Relaxed structures from a DFT study of an adlayer of atomic Br on Mo/N-terminated β-Mo2N(001)

They can include metastable forms and reference structures, such as a clean host or a free molecule. Learned potentials proposed many of the starting structures, and made any amorphous part.

A slab (11 Br, 72 Mo and 36 N atoms), relaxed in rev-vdW-DF2 with the first 72 atoms held:
119
Lattice="12.0037 0 0 -3.0009 9.0027 0 0 0 25" pbc="T T F"
Mo 1.511 1.5 6
Mo 7.512 1.5 6
Mo -1.49 4.501 6
Mo 4.511 4.501 6
Mo 1.51 7.502 6
Mo 7.512 7.502 6
N 0.01 0 6.094
N 6.012 0 6.094
N 3.011 3.001 6.094
N 9.013 3.001 6.094
N 0.01 6.002 6.094
N 6.012 6.002 6.094
Mo 4.511 1.5 6.188
Mo 10.513 1.5 6.188
Mo 1.511 4.501 6.188
Mo 7.512 4.501 6.188
Mo -1.49 7.502 6.188
Mo 4.511 7.502 6.188
Mo 3.011 0 7.997
Mo 9.013 0 7.997
Mo 0.01 3.001 7.997
Mo 6.012 3.001 7.997
Mo 3.011 6.002 7.997
Mo 9.013 6.002 7.997
N 1.511 1.5 8.091
N 7.512 1.5 8.091
N -1.49 4.501 8.091
N 4.511 4.501 8.091
N 1.51 7.502 8.091
N 7.512 7.502 8.091
Mo 0.01 0 8.185
Mo 6.012 0 8.185
Mo 3.011 3.001 8.185
Mo 9.013 3.001 8.185
Mo 0.01 6.002 8.185
Mo 6.012 6.002 8.185
Mo 4.511 1.5 9.993
Mo 10.513 1.5 9.993
Mo 1.511 4.501 9.993
Mo 7.512 4.501 9.993
Mo -1.49 7.502 9.993
Mo 4.511 7.502 9.993
N 3.011 0 10.088
N 9.013 0 10.088
N 0.01 3.001 10.088
N 6.012 3.001 10.088
N 3.011 6.002 10.088
N 9.013 6.002 10.088
Mo 1.511 1.5 10.182
Mo 7.512 1.5 10.182
Mo -1.49 4.501 10.182
Mo 4.511 4.501 10.182
Mo 1.51 7.502 10.182
Mo 7.512 7.502 10.182
Mo 0.01 0 11.99
Mo 6.012 0 11.99
Mo 3.011 3.001 11.99
Mo 9.013 3.001 11.99
Mo 0.01 6.002 11.99
Mo 6.012 6.002 11.99
N 4.511 1.5 12.084
N 10.513 1.5 12.084
N 1.511 4.501 12.084
N 7.512 4.501 12.084
N -1.49 7.502 12.084
N 4.511 7.502 12.084
Mo 3.011 0 12.178
Mo 9.013 0 12.178
Mo 0.01 3.001 12.178
Mo 6.012 3.001 12.178
Mo 3.011 6.002 12.178
Mo 9.013 6.002 12.178
Mo 7.488 1.535 13.936
Mo -1.488 4.51 13.945
N 0.016 6.016 14.016
N 6.02 5.992 14.027
N -2.986 9.001 14.029
N 6.045 0.012 14.059
Mo 1.524 1.502 14.104
N 3.015 2.996 14.052
N 9.023 3.006 14.095
Mo 4.517 4.478 14.101
Mo 1.511 7.527 14.069
Mo 7.508 7.5 14.097
Mo 4.499 1.484 14.22
Mo 7.546 4.534 14.244
Mo 10.547 1.524 14.259
Mo 1.517 4.504 14.265
Mo 4.506 7.446 14.268
Mo -1.484 7.524 14.275
Mo -0.038 2.99 15.929
Mo 8.983 0.012 15.981
N 7.514 1.442 15.961
Mo 6.093 2.998 15.99
N -1.504 4.545 15.992
Mo 9.042 6.024 16.013
Mo 3.032 6.052 15.977
Mo 0.055 5.939 16.101
Mo 6.016 5.964 16.135
N 1.401 7.465 16.115
Mo 2.905 8.89 16.106
Mo -0.067 8.992 16.062
Mo 8.943 8.974 16.138
N 1.437 1.51 16.186
Mo 3.036 2.961 16.163
Mo 9.06 2.985 16.184
N 4.487 4.504 16.172
N 7.474 7.476 16.186
Br 4.987 1.612 17.844
Br 10.729 2.83 18.198
Br 7.567 3.278 18.199
Br 3.131 7.353 18.267
Br 8.773 0.11 18.452
Br 0.283 5.653 18.495
Br 9.15 5.986 18.469
Br 11.852 0.028 18.585
Br 2.549 3.465 18.574
Br 5.886 5.857 18.607
Br -0.194 8.766 18.569

A slab (12 Br, 72 Mo and 36 N atoms), relaxed in rev-vdW-DF2 with the first 72 atoms held:
120
Lattice="12.0037 0 0 -3.0009 9.0027 0 0 0 25" pbc="T T F"
Mo 1.511 1.5 6
Mo 7.512 1.5 6
Mo -1.49 4.501 6
Mo 4.511 4.501 6
Mo 1.51 7.502 6
Mo 7.512 7.502 6
N 0.01 0 6.094
N 6.012 0 6.094
N 3.011 3.001 6.094
N 9.013 3.001 6.094
N 0.01 6.002 6.094
N 6.012 6.002 6.094
Mo 4.511 1.5 6.188
Mo 10.513 1.5 6.188
Mo 1.511 4.501 6.188
Mo 7.512 4.501 6.188
Mo -1.49 7.502 6.188
Mo 4.511 7.502 6.188
Mo 3.011 0 7.997
Mo 9.013 0 7.997
Mo 0.01 3.001 7.997
Mo 6.012 3.001 7.997
Mo 3.011 6.002 7.997
Mo 9.013 6.002 7.997
N 1.511 1.5 8.091
N 7.512 1.5 8.091
N -1.49 4.501 8.091
N 4.511 4.501 8.091
N 1.51 7.502 8.091
N 7.512 7.502 8.091
Mo 0.01 0 8.185
Mo 6.012 0 8.185
Mo 3.011 3.001 8.185
Mo 9.013 3.001 8.185
Mo 0.01 6.002 8.185
Mo 6.012 6.002 8.185
Mo 4.511 1.5 9.993
Mo 10.513 1.5 9.993
Mo 1.511 4.501 9.993
Mo 7.512 4.501 9.993
Mo -1.49 7.502 9.993
Mo 4.511 7.502 9.993
N 3.011 0 10.088
N 9.013 0 10.088
N 0.01 3.001 10.088
N 6.012 3.001 10.088
N 3.011 6.002 10.088
N 9.013 6.002 10.088
Mo 1.511 1.5 10.182
Mo 7.512 1.5 10.182
Mo -1.49 4.501 10.182
Mo 4.511 4.501 10.182
Mo 1.51 7.502 10.182
Mo 7.512 7.502 10.182
Mo 0.01 0 11.99
Mo 6.012 0 11.99
Mo 3.011 3.001 11.99
Mo 9.013 3.001 11.99
Mo 0.01 6.002 11.99
Mo 6.012 6.002 11.99
N 4.511 1.5 12.084
N 10.513 1.5 12.084
N 1.511 4.501 12.084
N 7.512 4.501 12.084
N -1.49 7.502 12.084
N 4.511 7.502 12.084
Mo 3.011 0 12.178
Mo 9.013 0 12.178
Mo 0.01 3.001 12.178
Mo 6.012 3.001 12.178
Mo 3.011 6.002 12.178
Mo 9.013 6.002 12.178
N 0.012 0 14.018
N 6.014 0 14.018
Mo 1.504 1.509 13.977
Mo 7.505 1.508 13.977
Mo -1.485 4.494 13.976
Mo 4.518 4.494 13.977
N 0.008 6.003 14.018
N 6.01 6.003 14.018
N 3.011 3.002 14.075
N 9.012 3.002 14.076
Mo 1.51 7.502 14.095
Mo 7.512 7.502 14.096
Mo 4.509 1.478 14.256
Mo 10.511 1.478 14.257
Mo 1.51 4.523 14.257
Mo 7.512 4.523 14.256
Mo -1.492 7.502 14.26
Mo 4.51 7.501 14.26
N 1.501 1.439 16.02
N 7.503 1.439 16.02
N -1.482 4.562 16.018
N 4.519 4.562 16.02
Mo 3.024 6.003 16.005
Mo 9.026 6.002 16.005
Mo -0.003 9.002 16.006
Mo 5.998 9.002 16.005
Mo 0.01 3.001 16.061
Mo 6.011 3.001 16.062
Mo 0.04 6.034 16.111
Mo 6.042 6.034 16.111
Mo 2.979 8.971 16.111
Mo 8.98 8.971 16.111
Mo 3.01 2.999 16.151
Mo 9.012 3.001 16.151
N 1.51 7.502 16.192
N 7.512 7.502 16.192
Br 4.508 2.799 18.201
Br 10.51 2.801 18.201
Br 1.512 3.202 18.201
Br 7.514 3.203 18.2
Br 2.982 0.048 18.481
Br 8.984 0.049 18.48
Br 3.038 5.953 18.48
Br 9.04 5.954 18.481
Br 0.026 0.061 18.568
Br 6.029 0.06 18.568
Br -0.008 5.942 18.567
Br 5.994 5.941 18.567

A slab (12 Br, 72 Mo and 36 N atoms), relaxed in rev-vdW-DF2 with the first 72 atoms held:
120
Lattice="12.0037 0 0 -3.0009 9.0027 0 0 0 25" pbc="T T F"
Mo 1.511 1.5 6
Mo 7.512 1.5 6
Mo -1.49 4.501 6
Mo 4.511 4.501 6
Mo 1.51 7.502 6
Mo 7.512 7.502 6
N 0.01 0 6.094
N 6.012 0 6.094
N 3.011 3.001 6.094
N 9.013 3.001 6.094
N 0.01 6.002 6.094
N 6.012 6.002 6.094
Mo 4.511 1.5 6.188
Mo 10.513 1.5 6.188
Mo 1.511 4.501 6.188
Mo 7.512 4.501 6.188
Mo -1.49 7.502 6.188
Mo 4.511 7.502 6.188
Mo 3.011 0 7.997
Mo 9.013 0 7.997
Mo 0.01 3.001 7.997
Mo 6.012 3.001 7.997
Mo 3.011 6.002 7.997
Mo 9.013 6.002 7.997
N 1.511 1.5 8.091
N 7.512 1.5 8.091
N -1.49 4.501 8.091
N 4.511 4.501 8.091
N 1.51 7.502 8.091
N 7.512 7.502 8.091
Mo 0.01 0 8.185
Mo 6.012 0 8.185
Mo 3.011 3.001 8.185
Mo 9.013 3.001 8.185
Mo 0.01 6.002 8.185
Mo 6.012 6.002 8.185
Mo 4.511 1.5 9.993
Mo 10.513 1.5 9.993
Mo 1.511 4.501 9.993
Mo 7.512 4.501 9.993
Mo -1.49 7.502 9.993
Mo 4.511 7.502 9.993
N 3.011 0 10.088
N 9.013 0 10.088
N 0.01 3.001 10.088
N 6.012 3.001 10.088
N 3.011 6.002 10.088
N 9.013 6.002 10.088
Mo 1.511 1.5 10.182
Mo 7.512 1.5 10.182
Mo -1.49 4.501 10.182
Mo 4.511 4.501 10.182
Mo 1.51 7.502 10.182
Mo 7.512 7.502 10.182
Mo 0.01 0 11.99
Mo 6.012 0 11.99
Mo 3.011 3.001 11.99
Mo 9.013 3.001 11.99
Mo 0.01 6.002 11.99
Mo 6.012 6.002 11.99
N 4.511 1.5 12.084
N 10.513 1.5 12.084
N 1.511 4.501 12.084
N 7.512 4.501 12.084
N -1.49 7.502 12.084
N 4.511 7.502 12.084
Mo 3.011 0 12.178
Mo 9.013 0 12.178
Mo 0.01 3.001 12.178
Mo 6.012 3.001 12.178
Mo 3.011 6.002 12.178
Mo 9.013 6.002 12.178
Mo 1.511 1.5 13.91
Mo 7.513 1.5 13.91
Mo -1.48 4.495 13.98
Mo 4.522 4.495 13.98
N 0.011 6.002 14.006
N 6.013 6.002 14.006
Mo 1.499 7.509 13.981
Mo 7.501 7.509 13.981
N 0.012 0.002 14.089
N 6.013 0.002 14.089
N 3.011 2.998 14.089
N 9.013 2.998 14.089
Mo 4.512 1.5 14.258
Mo 10.514 1.5 14.258
Mo 1.51 4.51 14.253
Mo 7.512 4.51 14.253
Mo -1.487 7.496 14.253
Mo 4.515 7.496 14.253
N 1.509 1.5 15.918
N 7.511 1.5 15.918
N -1.495 4.559 16.026
N 4.507 4.558 16.026
Mo 3.012 6.004 15.981
Mo 9.014 6.004 15.981
N 1.512 7.445 16.027
N 7.513 7.445 16.027
Mo 3.001 0.006 16.084
Mo 9.003 0.006 16.084
Mo 0.021 2.998 16.084
Mo 6.023 2.998 16.084
Mo 0.01 6 16.087
Mo 6.012 6 16.087
Mo 3.041 3.016 16.173
Mo 9.043 3.015 16.173
Mo 2.98 8.984 16.174
Mo 8.981 8.983 16.174
Br 1.534 3.161 18.215
Br 7.536 3.161 18.215
Br -1.513 8.84 18.213
Br 4.489 8.84 18.214
Br 4.49 0.003 18.282
Br 10.492 0.002 18.282
Br 4.534 2.996 18.279
Br 10.536 2.996 18.279
Br 0.011 6 18.549
Br 3.011 6.002 18.473
Br 6.012 6.001 18.549
Br 9.014 6.001 18.474

A slab (72 Mo and 36 N atoms), relaxed in rev-vdW-DF2 with the first 72 atoms held:
108
Lattice="12.0037 0 0 -3.0009 9.0027 0 0 0 25" pbc="T T F"
Mo 1.511 1.5 6
Mo 7.512 1.5 6
Mo -1.49 4.501 6
Mo 4.511 4.501 6
Mo 1.51 7.502 6
Mo 7.512 7.502 6
N 0.01 0 6.094
N 6.012 0 6.094
N 3.011 3.001 6.094
N 9.013 3.001 6.094
N 0.01 6.002 6.094
N 6.012 6.002 6.094
Mo 4.511 1.5 6.188
Mo 10.513 1.5 6.188
Mo 1.511 4.501 6.188
Mo 7.512 4.501 6.188
Mo -1.49 7.502 6.188
Mo 4.511 7.502 6.188
Mo 3.011 0 7.997
Mo 9.013 0 7.997
Mo 0.01 3.001 7.997
Mo 6.012 3.001 7.997
Mo 3.011 6.002 7.997
Mo 9.013 6.002 7.997
N 1.511 1.5 8.091
N 7.512 1.5 8.091
N -1.49 4.501 8.091
N 4.511 4.501 8.091
N 1.51 7.502 8.091
N 7.512 7.502 8.091
Mo 0.01 0 8.185
Mo 6.012 0 8.185
Mo 3.011 3.001 8.185
Mo 9.013 3.001 8.185
Mo 0.01 6.002 8.185
Mo 6.012 6.002 8.185
Mo 4.511 1.5 9.993
Mo 10.513 1.5 9.993
Mo 1.511 4.501 9.993
Mo 7.512 4.501 9.993
Mo -1.49 7.502 9.993
Mo 4.511 7.502 9.993
N 3.011 0 10.088
N 9.013 0 10.088
N 0.01 3.001 10.088
N 6.012 3.001 10.088
N 3.011 6.002 10.088
N 9.013 6.002 10.088
Mo 1.511 1.5 10.182
Mo 7.512 1.5 10.182
Mo -1.49 4.501 10.182
Mo 4.511 4.501 10.182
Mo 1.51 7.502 10.182
Mo 7.512 7.502 10.182
Mo 0.01 0 11.99
Mo 6.012 0 11.99
Mo 3.011 3.001 11.99
Mo 9.013 3.001 11.99
Mo 0.01 6.002 11.99
Mo 6.012 6.002 11.99
N 4.511 1.5 12.084
N 10.513 1.5 12.084
N 1.511 4.501 12.084
N 7.512 4.501 12.084
N -1.49 7.502 12.084
N 4.511 7.502 12.084
Mo 3.011 0 12.178
Mo 9.013 0 12.178
Mo 0.01 3.001 12.178
Mo 6.012 3.001 12.178
Mo 3.011 6.002 12.178
Mo 9.013 6.002 12.178
N 0.01 0 14.062
N 6.012 0 14.063
N 3.011 3 14.062
N 9.013 3.002 14.062
N 0.01 6.002 14.062
N 6.012 6.002 14.063
Mo 1.51 1.501 14.161
Mo 7.513 1.5 14.163
Mo -1.49 4.502 14.161
Mo 4.51 4.502 14.163
Mo 1.51 7.503 14.162
Mo 7.513 7.502 14.162
Mo 4.512 1.5 14.266
Mo 10.512 1.502 14.266
Mo 1.511 4.5 14.266
Mo 7.512 4.502 14.266
Mo -1.49 7.502 14.266
Mo 4.511 7.502 14.266
Mo 3.011 0.001 15.982
Mo 0.01 3.001 15.982
Mo 6.012 3.001 15.982
Mo 3.011 6.003 15.981
Mo 9.012 6.001 15.982
Mo 6.012 9.002 15.981
Mo 0.01 -0.001 16.059
Mo 6.012 0 16.06
Mo 3.011 3.001 16.06
Mo 9.012 3.001 16.06
Mo 0.01 6.003 16.06
Mo 6.012 6.002 16.06
N 1.51 1.5 16.326
N 7.513 1.5 16.327
N -1.49 4.501 16.326
N 4.51 4.502 16.327
N 1.51 7.503 16.326
N 7.512 7.501 16.326
